Relaxed crystal structures

CsIn4As3S2 (P-4m2), relaxed in r2SCAN+rVV10:
{"group": "P-4m2", "cell": {"a": 4.186, "c": 16.426}, "sites": [["Cs", "1c", 0.5, 0.5, 0.5], ["In", "2g", 0, 0.5, 0.0952], ["In", "2g", 0, 0.5, 0.7156], ["As", "1a", 0, 0, 0], ["As", "2f", 0.5, 0.5, 0.19], ["S", "2e", 0, 0, 0.3718]]}

CsIn4As3Se2 (P-4m2), relaxed in r2SCAN+rVV10:
{"group": "P-4m2", "cell": {"a": 4.249, "c": 16.638}, "sites": [["Cs", "1c", 0.5, 0.5, 0.5], ["In", "2g", 0, 0.5, 0.0926], ["In", "2g", 0, 0.5, 0.7231], ["As", "1a", 0, 0, 0], ["As", "2f", 0.5, 0.5, 0.1849], ["Se", "2e", 0, 0, 0.3705]]}

CsIn2AsSe2 (P-4m2), relaxed in r2SCAN+rVV10:
{"group": "P-4m2", "cell": {"a": 4.207, "c": 10.588}, "sites": [["Cs", "1d", 0, 0, 0.5], ["In", "2g", 0, 0.5, 0.1459], ["As", "1a", 0, 0, 0], ["Se", "2f", 0.5, 0.5, 0.2945]]}

KIn2AsSe2 (R3m), relaxed in r2SCAN+rVV10:
{"group": "R3m", "cell": {"a": 4.34, "c": 34.08}, "sites": [["K", "3a", 0, 0, 0.2732], ["In", "3a", 0, 0, 0.0628], ["In", "3a", 0, 0, 0.8317], ["As", "3a", 0, 0, 0.7568], ["Se", "3a", 0, 0, -0.0091], ["Se", "3a", 0, 0, 0.532]]}

KIn4As3Se2 (P-4m2), relaxed in r2SCAN+rVV10:
{"group": "P-4m2", "cell": {"a": 4.208, "c": 16.27}, "sites": [["K", "1c", 0.5, 0.5, 0.5], ["In", "2g", 0, 0.5, 0.0956], ["In", "2g", 0, 0.5, 0.7139], ["As", "1a", 0, 0, 0], ["As", "2f", 0.5, 0.5, 0.191], ["Se", "2e", 0, 0, 0.3838]]}

KIn3As2Se2 (I-4m2), relaxed in r2SCAN+rVV10:
{"group": "I-4m2", "cell": {"a": 4.181, "c": 26.465}, "sites": [["K", "2c", 0, 0.5, 0.25], ["In", "2a", 0, 0, 0], ["In", "4e", 0, 0, 0.382], ["As", "4f", 0, 0.5, 0.0591], ["Se", "4f", 0, 0.5, 0.8216]]}

RbIn4As3S2 (P-4m2), relaxed in r2SCAN+rVV10:
{"group": "P-4m2", "cell": {"a": 4.163, "c": 16.216}, "sites": [["Rb", "1c", 0.5, 0.5, 0.5], ["In", "2g", 0, 0.5, 0.097], ["In", "2g", 0, 0.5, 0.7102], ["As", "1a", 0, 0, 0], ["As", "2f", 0.5, 0.5, 0.1936], ["S", "2e", 0, 0, 0.3794]]}

CsIn4As3Se2 (C2/c), relaxed in r2SCAN+rVV10:
{"group": "C2/c", "cell": {"a": 11.933, "b": 11.935, "c": 35.215, "beta": 94.85}, "sites": [["Cs", "8f", 0.9251, 0.1884, 0.4534], ["Cs", "8f", 0.1762, 0.4369, 0.4534], ["In", "4e", 0, 0.8111, 0.25], ["In", "4e", 0, 0.3126, 0.25], ["In", "8f", 0.2492, 0.0637, 0.2504], ["In", "8f", 0.0158, 0.0562, 0.3383], ["In", "8f", 0.0166, 0.5564, 0.3383], ["In", "8f", 0.278, 0.3196, 0.3384], ["In", "8f", 0.7777, 0.3187, 0.3383], ["In", "8f", 0.0358, 0.8191, 0.4192], ["In", "8f", 0.2986, 0.0565, 0.4191], ["As", "8f", 0.1355, 0.9371, 0.2944], ["As", "8f", 0.386, 0.1877, 0.2947], ["As", "8f", 0.8861, 0.1878, 0.294], ["As", "8f", 0.1366, 0.4383, 0.2937], ["As", "8f", 0.8914, 0.9552, 0.3853], ["As", "8f", 0.926, 0.4204, 0.385], ["Se", "8f", 0.6637, 0.1818, 0.3821], ["Se", "8f", 0.1522, 0.1933, 0.3818], ["Se", "8f", 0.1786, 0.9377, 0.464], ["Se", "8f", 0.4284, 0.1876, 0.464]]}

CsIn4As3Se2 (P42/mmc), relaxed in r2SCAN+rVV10:
{"group": "P4_2/mmc", "cell": {"a": 4.25, "c": 33.278}, "sites": [["Cs", "2b", 0.5, 0.5, 0], ["In", "4i", 0, 0.5, 0.2963], ["In", "4i", 0, 0.5, 0.1116], ["As", "2e", 0, 0, 0.25], ["As", "4h", 0.5, 0.5, 0.3424], ["Se", "4g", 0, 0, 0.4352]]}
